Relaxed point defects in AlOI (Pca21)

Each is one defect in a periodic cell, named by the atoms that it adds and removes. Nearby atoms may have rearranged, and its site needn't be the most stable one. Unless it was free, the lattice is the bulk crystal's, which may come from another functional.

N in place of one O atom (Al16I16NO15, charge -1), relaxed in r2SCAN+rVV10:
48
Lattice="5.7686 -9.3084 0 5.7686 9.3084 0 5.7686 0 10.0841" pbc="T T T"
Al 3.405 -0.68 0.025
Al 0.57 0.734 0.043
O 9.369 -0.331 1.732
O 3.693 -0.208 1.736
N 12.306 0.227 1.743
O 6.534 0.256 1.729
I 5.776 -3.079 2.025
I 8.738 3.021 1.976
I 8.727 -6.202 2.075
I 5.602 6.113 2.096
Al 11.015 -0.759 2.493
Al 5.22 -0.732 2.515
Al 2.299 0.744 2.514
Al 8.118 0.702 2.507
O 7.919 0.25 4.244
O 5.048 -0.271 4.256
O 10.784 -0.311 4.268
O 13.724 0.302 4.295
I 5.814 3.074 4.544
I 8.576 6.275 4.507
I 8.542 -3.079 4.627
I 11.559 3.066 4.566
Al 9.218 -0.757 5.042
Al 3.461 -0.721 5.035
Al 6.352 0.733 5.025
Al 12.104 0.705 4.999
O 15.171 -0.252 6.766
O 9.392 -0.242 6.766
O 6.523 0.271 6.756
O 12.28 0.259 6.762
I 8.726 3.084 7.018
I 8.693 -6.239 7.084
I 11.476 -3.066 7.082
I 11.483 6.247 7.092
Al 8.09 0.771 7.546
Al 5.207 -0.702 7.561
Al 10.957 -0.711 7.56
Al 13.852 0.735 7.551
O 7.916 0.295 9.25
O 10.775 -0.253 9.296
O 16.534 -0.226 9.268
O 13.664 0.254 9.284
I 11.612 -6.21 9.509
I 14.348 -3.055 9.54
I 11.542 3.067 9.594
I 8.549 -3.022 9.672
Al 14.99 -0.74 10.074
Al 12.096 0.727 10.083
